Relaxed structures: amorphous SiO2/HfO2 with an oxide layer of 75% Zr and 25% Cs

Each slab has the added oxide between SiO2 below and HfO2 above. Learned potentials melted, quenched and relaxed it. DFT then relaxed only its middle, for up to 12 steps.

A slab (Cs2Hf24O109Si24Zr6), relaxed in r2SCAN:
165
Lattice="10.5 0 0 0 10.5 0 0 0 30" pbc="T T F"
O 0.493 5.216 5.374
O 2.573 7.153 5.562
O 10.473 7.84 5.817
O 10.097 2.412 5.978
Si 1.056 6.641 6
O 5.292 7.533 6.082
O 3.752 9.564 6.114
O 7.954 8.522 6.227
Si 0.107 3.94 6.366
O 7.368 5.939 6.442
Si 3.743 7.962 6.414
O 5.491 1.182 6.58
Si 6.806 7.455 6.697
O 10.063 10.273 6.704
Si 9.496 8.738 6.769
O 2.925 1.389 6.853
Si 4.159 0.345 7.006
O 8.011 1.134 7.114
Si 9.605 1.288 7.086
O 1.523 3.655 7.07
O 6.892 3.44 7.234
O 9.396 4.462 7.304
Si 6.64 1.864 7.512
Si 7.82 4.749 7.467
O 1.114 6.364 7.592
Si 2.595 2.684 7.744
O 3.295 7.754 7.979
O 3.906 3.559 8.063
O 6.683 7.696 8.309
O 9.544 8.254 8.331
O 5.128 5.672 8.531
O 4.412 10.347 8.543
O 10.08 1.79 8.58
Si 2.109 6.927 8.724
O 7.615 5.301 8.986
O 6.284 1.548 9.077
O 2.072 2.208 9.18
Si 4.027 4.717 9.184
Si 6.416 6.373 9.194
O 2.72 5.639 9.48
Si 5.357 0.401 9.74
Si 0.486 2.526 9.692
O 1.405 7.929 9.711
Si 10.282 8.134 9.798
O 10.471 4.056 9.938
O 6.339 9.778 10.377
O 9.85 6.694 10.458
O 10.44 9.617 10.501
O 4.376 4.024 10.556
O 6.361 6.482 10.836
O 4.422 0.932 10.906
Si 9.855 5.145 11.038
O 0.151 1.735 11.061
O 8.329 4.782 11.525
Si 0.497 0.239 11.556
O 8.331 8.598 11.718
Si 6.835 9.269 11.821
O 2.086 0.352 11.89
Si 6.968 5.536 12.111
Si 3.528 1.087 12.244
Si 4.198 4.098 12.163
O 0.365 4.981 12.283
Cs 3.03 8 12.355
O 3.605 2.659 12.601
O 5.729 4.521 12.566
O 3.023 5.111 12.643
O 5.72 8.651 12.758
O 10.167 10.374 12.899
O 7.471 10.409 12.959
Si 8.864 9.419 13.085
Si 1.537 5.048 13.426
O 4.152 0.333 13.485
O 7.42 6.254 13.458
O 1.315 6.452 14.181
O 8.959 8.492 14.335
O 1.492 3.773 14.398
Cs 8.892 2.631 14.512
Zr 5.669 9.957 14.469
Zr 7.966 6.902 15.318
O 3.734 6.654 15.501
O 6.52 8.421 15.587
O 6.796 0.535 15.672
O 4.26 9.426 15.851
O 2.08 1.242 16.009
O 9.263 5.585 16.056
Zr 1.914 6.959 16.069
Zr 2.203 3.203 16.247
O 1.149 8.905 16.215
O 4.162 3.532 16.302
O 6.371 5.945 16.387
Hf 4.964 7.574 16.794
O 1.661 5.129 16.889
Hf 2.687 10.121 16.874
O 10.293 3.095 17.043
O 8.771 8.138 16.957
Zr 7.508 9.794 17.096
O 9.417 0.265 17.294
Zr 5.382 4.517 17.493
Hf 10.245 5.043 17.631
O 3.03 8.006 17.711
Hf 10.337 8.874 17.917
O 6.27 8.289 18.197
O 0.634 6.997 18.252
Hf 0.023 1.65 18.433
O 1.826 2.855 18.386
O 6.736 3.255 18.37
O 3.882 0.293 18.468
O 4.675 6.177 18.454
O 1.302 10.436 18.482
O 6.819 0.364 18.654
O 4.325 3.518 19.027
Hf 5.276 1.699 19.173
O 9.272 4.653 19.28
O 9.278 9.363 19.516
Hf 2.411 7.185 19.597
O 9.063 1.866 19.761
Hf 5.771 7.32 19.952
Hf 2.678 3.335 20.126
Hf 7.803 3.683 20.073
O 4.021 8.223 20.136
Hf 2.623 0.028 20.152
Hf 8.005 0.06 20.292
O 2.112 5.297 20.35
O 1.356 1.647 20.518
O 6.662 5.359 20.479
O 1.544 8.764 20.497
O 3.858 1.635 20.603
O 6.663 1.862 20.646
O 6.779 8.904 20.661
O 5.093 0.046 22.224
O 10.344 0.043 22.22
O 10.345 3.545 22.216
O 5.093 3.55 22.227
O 5.093 7.046 22.227
O 10.342 7.044 22.217
O 2.373 0.043 22.424
O 7.623 0.042 22.411
O 2.374 3.542 22.421
O 7.623 3.543 22.412
O 2.373 7.045 22.422
O 7.62 7.04 22.419
Hf 1.26 1.792 22.706
Hf 6.508 1.792 22.702
Hf 1.261 5.293 22.702
Hf 6.506 5.29 22.71
Hf 1.26 8.792 22.705
Hf 6.508 8.793 22.704
Hf 3.847 0.043 23.812
Hf 9.094 0.04 23.802
Hf 3.846 3.542 23.813
Hf 9.096 3.54 23.801
Hf 3.846 7.043 23.814
Hf 9.097 7.039 23.803
O 2.701 1.793 24.238
O 5.143 1.796 24.178
O 7.95 1.79 24.225
O 10.391 1.795 24.176
O 2.7 5.293 24.233
O 5.143 5.293 24.188
O 7.951 5.288 24.231
O 10.392 5.29 24.173
O 2.702 8.793 24.237
O 5.145 8.795 24.183
O 7.951 8.793 24.226
O 10.392 8.789 24.177

A slab (Cs2Hf24O109Si24Zr6), relaxed in r2SCAN:
165
Lattice="10.5 0 0 0 10.5 0 0 0 29" pbc="T T F"
O 1.396 0.926 5.003
O 4.021 1.155 5.045
O 2.792 8.955 5.05
O 6.609 2.054 5.199
O 0.823 3.657 5.309
Si 2.76 0.124 5.463
O 9.337 1.757 5.45
O 4.261 6.503 5.5
O 4.731 3.863 5.573
Si 0.438 2.083 5.693
Si 5.057 2.26 5.731
O 1.676 6.366 5.898
Si 2.963 7.455 5.881
O 9.622 5.495 6.11
Si 7.914 2.068 6.204
Si 0.707 5.04 6.247
Si 5.08 5.308 6.298
O 6.716 5.609 6.311
O 8.079 3.522 6.908
Si 8.201 5.135 6.88
O 2.84 0.066 7.083
O 0.707 1.94 7.275
O 5.08 1.998 7.344
O 7.493 1.018 7.394
O 3.342 8.028 7.358
O 5.368 9.921 7.657
O 1.086 4.467 7.759
O 4.499 5.243 7.828
Si 3.788 9.513 7.851
Si 6.01 0.874 8.073
O 8.447 5.785 8.337
Si 0.792 3.009 8.478
O 5.83 7.139 9.084
O 9.846 3.035 9.234
Si 4.944 5.771 9.294
O 3.355 9.656 9.388
O 1.884 2.618 9.621
Si 8.87 6.607 9.626
O 5.97 1.073 9.656
O 8.176 8.121 9.703
O 5.886 4.662 10.004
O 10.373 6.496 10.113
O 3.78 6.205 10.332
Si 6.802 7.46 10.333
O 1.06 8.727 10.591
Si 9.324 2.669 10.727
O 7.739 6.08 10.714
Si 2.474 9.528 10.72
O 8.304 1.415 10.773
Si 6.695 1.411 11.061
Si 1.739 2.078 11.166
O 2.136 0.508 11.263
Si 6.905 4.491 11.307
Si 0.57 7.363 11.334
O 8.515 3.936 11.351
O 0.165 2.332 11.589
O 6.293 2.885 11.623
Si 3.379 6.961 11.724
O 5.997 7.662 11.656
O 3.363 8.596 11.701
O 1.83 6.496 11.883
O 6.282 0.222 12.093
O 2.648 2.829 12.26
O 10.108 7.487 12.593
O 6.496 5.349 12.673
O 4.195 6.544 13.056
O 8.416 9.564 13.152
Si 5.826 6.844 13.258
Si 6.84 9.815 13.35
O 6.174 8.407 13.84
Cs 0.126 4.756 13.878
Zr 2.951 2.597 14.238
Cs 7.008 2.987 14.315
Zr 9.448 8.355 14.319
O 6.749 0.293 14.637
O 1.317 1.894 14.935
O 5.854 6.278 14.931
O 0.505 9.385 14.98
O 8.637 6.693 15.062
O 4.219 1.407 15.199
O 3.094 4.301 15.155
Zr 4.158 5.756 16.043
Hf 0.598 0.459 16.127
O 8.806 4.21 16.161
O 2.639 7.103 16.241
O 9.233 1.391 16.308
Hf 7.486 5.706 16.336
O 8.709 9.155 16.303
Zr 7.484 0.217 16.444
O 5.789 4.402 16.524
Si 4.038 0.548 16.568
O 2.609 10.246 16.556
O 5.388 10.162 16.868
Hf 9.257 3.016 17.699
Zr 2.099 8.276 17.696
O 3.899 1.657 17.83
O 0.725 1.898 17.841
O 7.185 1.922 17.75
O 4.712 6.82 17.795
O 7.491 7.135 17.879
O 0.241 7.244 17.937
O 0.391 9.815 17.983
O 3.771 4.435 18.108
O 0.396 4.373 18.221
Zr 5.729 3.383 18.333
O 7.576 4.453 18.32
Hf 9.217 8.545 18.359
O 7.432 9.776 18.381
Hf 5.686 8.522 18.521
Hf 2.115 3.301 18.562
O 3.805 9.222 18.618
O 2.297 7.023 19.363
O 9.147 1.858 19.499
Hf 0.369 5.919 19.602
Hf 4.016 5.97 19.621
Hf 3.847 0.491 19.726
Hf 0.454 0.647 19.657
Hf 7.369 0.834 19.729
Hf 7.541 5.92 19.744
O 5.615 1.876 19.804
O 2.238 1.9 19.929
O 9.148 7.183 19.873
O 5.655 4.602 20.039
O 5.751 7.172 20.023
O 2.162 4.625 20.138
O 9.298 9.853 20.092
O 9.22 4.724 20.224
O 2.06 9.937 20.191
O 5.682 9.889 20.157
O 0.426 0.549 21.8
O 3.936 0.549 21.802
O 7.426 0.55 21.803
O 0.43 5.801 21.799
O 3.934 5.798 21.801
O 7.428 5.8 21.801
O 0.43 3.269 21.989
O 3.933 3.268 21.991
O 7.435 3.27 21.993
O 0.426 8.521 22.003
O 3.93 8.52 22
O 7.424 8.519 22.002
Hf 2.182 4.383 22.278
Hf 5.683 4.386 22.278
Hf 9.182 4.384 22.279
Hf 2.178 9.631 22.284
Hf 5.678 9.636 22.289
Hf 9.175 9.633 22.286
Hf 0.428 1.797 23.383
Hf 3.93 1.797 23.384
Hf 7.43 1.798 23.387
Hf 0.427 7.043 23.389
Hf 3.929 7.044 23.389
Hf 7.425 7.044 23.39
O 2.178 0.498 23.756
O 5.679 0.501 23.765
O 9.176 0.498 23.759
O 2.179 2.939 23.802
O 5.681 2.944 23.804
O 9.183 2.942 23.808
O 2.178 5.744 23.756
O 5.679 5.747 23.759
O 9.179 5.746 23.758
O 2.178 8.187 23.812
O 5.675 8.191 23.818
O 9.174 8.188 23.814

A slab (Cs2Hf24O109Si24Zr6), relaxed in r2SCAN:
165
Lattice="10.5 0 0 0 10.5 0 0 0 30" pbc="T T F"
O 1.267 0.123 5.489
O 0.49 7.967 5.593
O 6.557 0.323 5.683
O 2.345 2.781 5.66
O 9.202 10.196 5.729
O 3.813 0.568 5.801
O 9.549 5.747 5.981
Si 2.338 1.19 6.118
O 1.743 5.409 6.146
O 5.148 8.707 6.089
Si 0.176 9.542 6.061
O 7.135 4.186 6.307
Si 5.132 10.328 6.346
O 4.388 4.452 6.374
Si 0.481 6.482 6.379
O 7.004 6.656 6.402
Si 2.765 4.144 6.516
Si 7.849 10.387 6.614
Si 8.097 5.47 6.682
Si 6.256 7.944 7.021
Si 5.749 4.013 7.197
O 7.51 8.94 7.285
O 1.971 1.234 7.702
O 0.181 9.492 7.675
O 5.652 2.505 7.751
O 7.8 0.941 7.875
O 5.297 0.058 7.971
O 0.517 6.892 7.953
O 2.685 3.723 8.086
O 8.501 5.274 8.258
O 5.387 7.601 8.351
Si 6.307 1.23 8.523
O 5.978 4.854 8.588
Si 0.326 8.301 8.743
Si 2.272 2.344 8.831
Si 7.354 5.251 9.383
O 9.501 8.33 9.653
O 1.606 8.62 9.681
O 3.481 1.815 9.795
O 0.974 2.378 9.833
Si 5.779 7.524 9.9
O 7.202 6.745 9.966
O 6.455 1.443 10.115
O 7.757 4.321 10.625
O 6.01 8.981 10.578
O 4.805 6.657 10.866
Si 9.552 8.108 11.247
Si 1.743 8.997 11.249
Si 3.27 1.307 11.322
O 2.674 10.3 11.415
Si 0.722 2.51 11.466
O 9.974 6.571 11.457
Si 6.272 1.474 11.729
O 0.454 4.097 11.662
O 0.203 9.133 11.854
O 2.377 7.741 11.985
O 8.19 8.461 11.959
O 4.685 1.442 12.084
O 2.233 2.263 12.109
Si 6.689 9.012 12.075
O 10.209 1.527 12.21
Si 7.488 4.301 12.233
O 6.833 0.103 12.425
O 6.97 2.757 12.436
Si 10.336 5.346 12.433
Si 5.153 6.475 12.461
O 6.281 5.308 12.658
O 5.801 7.933 12.937
O 8.871 4.783 13.006
O 3.784 6.058 13.216
O 1.022 5.95 13.433
Si 2.398 6.938 13.393
Zr 9.508 0.353 13.914
O 8.319 9.328 14.417
O 2.507 7.961 14.609
O 8.528 1.809 14.719
Cs 3.401 1.748 15.071
O 0.385 10.301 15.18
O 5.591 9.309 15.724
O 4.561 6.388 15.922
O 5.81 3.417 16.034
Zr 7.497 8.877 16.149
Cs 0.401 4.884 16.174
Zr 3.941 8.286 16.214
Zr 7.413 2.187 16.349
O 7.213 6.841 16.713
Zr 0.738 9.014 16.749
Zr 5.846 5.283 16.841
O 8.009 0.209 16.922
O 2.756 10.072 16.919
O 8.38 3.678 16.977
O 9.501 7.919 16.965
O 2.106 7.473 17.156
O 4.648 8.194 18.22
O 10.471 9.864 18.385
O 4.419 5.183 18.471
O 7.039 1.932 18.611
O 4.304 1.967 18.601
Hf 8.356 6.964 18.56
O 7.394 8.859 18.644
O 1.8 2.031 18.653
O 6.989 5.259 18.681
O 9.563 5.313 18.672
Hf 2.99 0.301 18.82
O 9.547 1.939 18.76
O 1.86 5.244 18.784
Hf 8.46 0.223 18.987
Hf 3.021 7.028 18.991
Hf 8.432 3.626 19.08
Hf 3.121 3.588 19.167
O 2.285 8.901 19.247
O 9.887 7.404 19.932
Hf 5.786 8.706 20.027
O 4.642 10.431 20.013
Hf 5.705 1.794 20.156
Hf 0.427 5.453 20.223
Hf 0.445 1.9 20.255
Hf 5.705 5.344 20.277
Hf 0.555 9.024 20.265
O 4.558 7.045 20.446
O 4.568 3.596 20.549
O 7.13 7.047 20.531
O 9.776 0.128 20.609
O 7.081 0.152 20.593
O 9.859 3.684 20.552
O 1.87 0.342 20.651
O 1.857 3.595 20.727
O 7.089 3.591 20.667
O 1.798 7.001 20.71
O 0.701 1.872 22.334
O 5.947 1.877 22.34
O 0.693 5.376 22.338
O 5.945 5.371 22.325
O 0.694 8.866 22.34
O 5.947 8.867 22.333
O 3.225 1.87 22.533
O 8.474 1.874 22.528
O 3.219 5.371 22.526
O 8.472 5.374 22.537
O 3.222 8.869 22.528
O 8.473 8.875 22.541
Hf 2.11 0.12 22.819
Hf 7.361 0.124 22.824
Hf 2.109 3.621 22.817
Hf 7.358 3.624 22.818
Hf 2.104 7.121 22.822
Hf 7.36 7.123 22.818
Hf 4.693 1.871 23.922
Hf 9.945 1.873 23.917
Hf 4.695 5.37 23.91
Hf 9.943 5.373 23.925
Hf 4.693 8.868 23.915
Hf 9.945 8.872 23.927
O 0.738 0.123 24.29
O 3.547 0.119 24.346
O 5.987 0.12 24.291
O 0.738 3.624 24.29
O 3.547 3.622 24.343
O 5.987 3.628 24.29
O 8.796 3.621 24.347
O 0.737 7.123 24.3
O 3.546 7.121 24.342
O 5.986 7.117 24.286
O 8.798 0.129 24.352
O 8.795 7.124 24.352

A slab (Cs2Hf24O109Si24Zr6), relaxed in r2SCAN:
165
Lattice="10.5 0 0 0 10.5 0 0 0 30" pbc="T T F"
O 7.506 3.908 5.36
O 5.923 6.235 5.55
O 10.264 2.8 5.637
Si 8.931 3.667 6.146
Si 6.281 4.722 6.121
O 4.933 3.802 6.193
O 3.517 6.931 6.178
O 5.306 8.948 6.191
O 1.143 0.468 6.267
O 2.437 2.69 6.274
Si 5.055 7.336 6.415
O 4.754 1.205 6.485
O 9.44 5.187 6.456
Si 0.943 2.064 6.553
O 1.452 8.335 6.673
Si 3.985 2.627 6.822
O 1.377 5.684 6.998
Si 4.836 10.209 7.15
Si 2.263 7.018 7.182
Si 1.723 9.815 7.252
O 8.547 2.899 7.529
O 6.855 5.044 7.61
O 3.308 9.922 7.577
Si 10.419 5.594 7.677
O 5.298 7.05 8.002
O 0.447 2.175 8.122
O 3.798 2.827 8.427
O 10.167 6.987 8.454
O 5.816 10.239 8.456
Si 6.586 6.3 8.595
Si 9.658 3 8.707
O 7.691 7.498 8.66
O 1.031 9.946 8.674
O 2.628 7.058 8.762
O 10.247 4.505 8.859
Si 9.053 7.449 9.537
Si 3.728 2.296 9.948
O 3.032 0.749 10.009
O 6.154 5.64 9.991
O 4.399 8.774 9.956
O 9.281 2.28 10.092
Si 3.234 7.748 10.109
Si 1.743 10.213 10.095
O 9.331 8.907 10.186
O 5.203 1.956 10.445
Zr 5.332 10.426 10.416
O 8.815 6.459 10.844
O 2.055 8.735 10.771
O 0.695 0.48 11.014
O 2.941 3.316 10.957
O 6.862 9.384 11.043
O 3.912 6.658 11.154
Si 9.915 1.4 11.288
Si 5.379 5.913 11.363
Si 8.378 9.411 11.422
O 8.809 0.384 11.887
O 4.943 4.572 12.106
O 6.532 6.627 12.307
Si 8.175 6.764 12.33
Si 3.529 3.838 12.405
O 10.392 2.318 12.496
O 4.661 0.103 12.577
O 8.558 8.332 12.641
O 3.898 2.587 13.326
O 2.545 4.744 13.336
O 8.884 5.918 13.502
O 8.174 3.16 13.571
Si 4.345 1.113 13.766
Si 9.645 2.534 13.906
Cs 0.525 9.204 13.94
Cs 4.354 8.109 13.98
O 3.069 0.622 14.707
O 0.241 3.404 14.69
O 5.641 1.369 14.809
O 5.682 4.741 14.825
O 9.295 1.264 14.852
Zr 7.013 3.307 15.114
Si 9.191 5.907 15.127
Zr 1.737 4.557 15.171
O 0.316 5.951 15.38
O 8.638 7.32 15.709
O 8.354 4.694 15.829
Si 5.205 5.518 16.162
O 3.583 5.31 16.321
O 5.814 6.991 16.316
O 0.626 0.112 16.556
Zr 2.443 1.02 16.565
O 2.138 3.122 16.635
Hf 5.814 0.663 16.782
O 7.338 2.09 16.826
O 7.205 9.707 16.789
Hf 9.371 1.115 16.877
O 3.992 10.001 16.944
O 4.268 2.062 17.212
Hf 7.515 7.798 17.21
O 5.687 4.519 17.397
O 10.131 2.645 17.715
Hf 3.695 3.788 18.005
O 9.257 7.914 18.444
O 1.942 5.28 18.601
O 9.352 0.111 18.686
O 2.037 0.282 18.713
O 7.023 6.373 18.704
O 5.596 0.39 18.805
Hf 7.136 4.249 18.927
O 9.128 4.878 18.943
Hf 3.859 9.636 18.916
Hf 0.429 3.945 19.064
O 2.284 8.224 19.097
Zr 0.351 9.126 19.067
O 5.007 8.151 19.3
O 2.472 2.949 19.417
O 5.264 3.288 19.536
O 7.677 2.474 19.801
Hf 2.062 6.485 20.227
Zr 8.975 6.655 20.2
Hf 9.064 1.152 20.373
Hf 1.934 1.364 20.411
Hf 5.834 1.513 20.371
O 0.163 2.47 20.445
Hf 5.864 6.827 20.419
O 0.255 7.733 20.482
O 3.848 0.351 20.732
O 3.911 5.797 20.714
O 7.215 5.123 20.798
O 0.467 5.221 20.785
O 0.379 10.424 20.795
O 7.358 0.216 20.925
O 7.507 7.808 20.853
O 2.122 1.242 22.488
O 5.623 1.246 22.488
O 9.123 1.241 22.489
O 2.121 6.489 22.472
O 5.618 6.494 22.471
O 9.125 6.49 22.475
O 2.122 3.96 22.672
O 5.623 3.965 22.674
O 9.126 3.96 22.67
O 2.121 9.215 22.679
O 5.623 9.218 22.682
O 9.121 9.214 22.679
Hf 0.374 5.077 22.953
Hf 3.872 5.076 22.953
Hf 7.375 5.076 22.951
Hf 0.372 10.329 22.97
Hf 3.872 10.329 22.97
Hf 7.373 10.33 22.972
Hf 2.122 2.492 24.07
Hf 5.624 2.494 24.069
Hf 9.124 2.494 24.069
Hf 2.121 7.735 24.061
Hf 5.621 7.736 24.061
Hf 9.122 7.738 24.062
O 0.375 1.195 24.446
O 3.873 1.194 24.445
O 7.373 1.197 24.447
O 0.375 6.44 24.43
O 3.87 6.439 24.429
O 7.37 6.442 24.425
O 0.372 3.639 24.488
O 3.871 3.637 24.486
O 7.376 3.639 24.484
O 0.37 8.882 24.492
O 3.87 8.88 24.49
O 7.373 8.882 24.494

A slab (Cs2Hf24O109Si24Zr6), relaxed in r2SCAN:
165
Lattice="10.5 0 0 0 10.5 0 0 0 29" pbc="T T F"
O 0.204 5.249 5.056
O 2.096 7.242 5.189
O 9.776 2.42 5.31
O 10 7.893 5.411
O 7.37 8.236 5.394
O 7.091 1.838 5.456
O 4.869 7.239 5.525
O 8.949 10.359 5.519
Si 0.604 6.722 5.676
Si 8.625 1.405 5.942
Si 10.411 3.842 5.892
Si 3.409 7.758 6.033
Si 8.78 8.806 5.992
O 4.255 3.054 6.061
O 3.461 9.398 6.058
Si 6.324 7.329 6.246
Si 5.748 2.313 6.343
O 7.015 5.874 6.436
O 1.421 3.504 6.475
O 9.135 4.276 6.805
O 5.224 0.851 6.865
Si 2.862 2.906 6.982
Si 3.783 0.12 7.089
O 2.651 1.291 7.051
O 6.499 3.457 7.215
Si 7.624 4.631 7.259
O 0.657 6.54 7.293
O 3.221 7.095 7.512
O 8.755 1.414 7.585
O 8.639 8.682 7.641
O 6.136 8.044 7.71
Si 1.826 6.92 8.335
O 3.176 3.6 8.44
Si 7.291 8.768 8.6
O 3.758 9.966 8.55
O 7.843 4.937 8.823
O 7.026 10.352 8.848
Si 8.346 0.876 9.034
O 1.617 8.401 8.951
O 1.205 2.1 9.28
O 9.757 0.174 9.544
O 1.865 5.91 9.56
O 7.54 7.608 9.724
Si 2.748 9.332 9.668
Si 2.539 2.888 9.773
Si 7.75 6.03 10.044
O 8.037 2.051 10.062
Si 0.553 0.912 10.181
O 3.645 1.898 10.415
O 1.768 10.377 10.442
O 9.156 5.92 10.845
O 3.59 8.571 10.809
O 2.115 3.861 10.99
Si 2.148 5.469 11.086
O 6.53 5.723 11.17
O 5.783 0.943 11.561
O 0.145 1.59 11.601
Si 4.596 2.009 11.715
O 5.207 3.502 11.745
O 3.521 5.952 11.705
O 6.22 8.852 11.761
Zr 4.837 7.456 11.932
Zr 8.706 1.914 11.976
O 8.113 0.049 12.129
O 0.934 5.951 12.072
Si 9.903 6.424 12.168
Si 6.389 4.452 12.292
O 7.769 3.666 12.419
Si 6.561 10.272 12.383
O 9.719 8.004 12.621
O 3.836 1.662 13.113
Cs 1.546 9.891 13.287
O 9.214 5.937 13.604
O 5.906 5.14 13.685
O 4.635 8.024 13.77
O 6.183 0.052 14.001
O 8.964 1.616 14.046
Si 9.006 7.529 14.075
O 7.505 7.993 14.285
Cs 0.478 3.79 14.653
Zr 4.432 1.351 14.989
O 5.99 2.61 15.304
O 10.004 7.938 15.296
Zr 5.81 8.435 15.297
Zr 7.676 1.278 15.368
O 1.927 6.735 15.619
O 2.809 2.186 15.713
Zr 5.887 4.859 15.694
O 4.347 9.901 15.791
O 4.835 6.594 16.022
Si 0.909 7.896 16.126
O 7.468 5.984 16.153
O 1.571 9.366 16.2
O 7.521 9.9 16.253
O 8.559 2.624 16.546
O 4.123 4.347 16.913
Hf 3.12 6.165 17.145
Hf 3.091 10.024 17.398
O 4.397 1.259 17.497
Hf 2.902 2.797 17.649
O 0.684 7.445 17.668
O 1.683 4.515 17.806
O 3.476 8.081 17.849
O 6.296 8.072 17.793
O 6.5 4.455 17.915
O 1.76 1.077 17.953
Hf 7.634 6.296 18.098
O 7.048 1.121 18.219
Hf 7.755 9.646 18.216
Hf 7.986 3.002 18.349
O 9.063 4.942 18.566
O 9.627 10.158 18.732
O 8.716 7.827 18.837
O 4.014 6.116 19.159
Hf 5.338 1.117 19.348
O 9.637 2.582 19.306
O 4.12 9.947 19.292
Hf 0.441 1.02 19.439
O 4.1 2.868 19.376
Hf 0.371 4.467 19.373
Hf 0.118 8.144 19.412
Hf 4.964 8.053 19.351
Hf 5.189 4.537 19.495
O 1.493 2.826 19.938
O 6.498 6.286 19.869
O 1.342 9.692 19.936
O 6.547 9.72 19.894
O 6.599 2.87 19.974
O 0.992 6.316 19.961
O 0.113 1.035 21.561
O 5.362 1.034 21.562
O 0.112 4.533 21.558
O 5.362 4.534 21.564
O 0.111 8.039 21.56
O 5.362 8.033 21.56
O 2.641 1.038 21.755
O 7.891 1.031 21.761
O 2.64 4.537 21.757
O 7.889 4.53 21.757
O 2.64 8.039 21.752
O 7.89 8.035 21.759
Hf 1.526 2.787 22.043
Hf 6.775 2.781 22.047
Hf 1.526 6.288 22.041
Hf 6.776 6.282 22.045
Hf 1.523 9.788 22.041
Hf 6.775 9.783 22.046
Hf 4.109 1.035 23.147
Hf 9.363 1.032 23.149
Hf 4.112 4.535 23.148
Hf 9.363 4.532 23.144
Hf 4.11 8.036 23.144
Hf 9.362 8.035 23.146
O 0.157 2.786 23.517
O 5.406 2.783 23.52
O 0.158 6.287 23.514
O 5.408 6.287 23.52
O 0.154 9.788 23.516
O 5.401 9.783 23.514
O 2.965 2.787 23.572
O 8.216 2.784 23.574
O 2.966 6.288 23.567
O 8.218 6.282 23.569
O 2.959 9.787 23.571
O 8.211 9.784 23.579
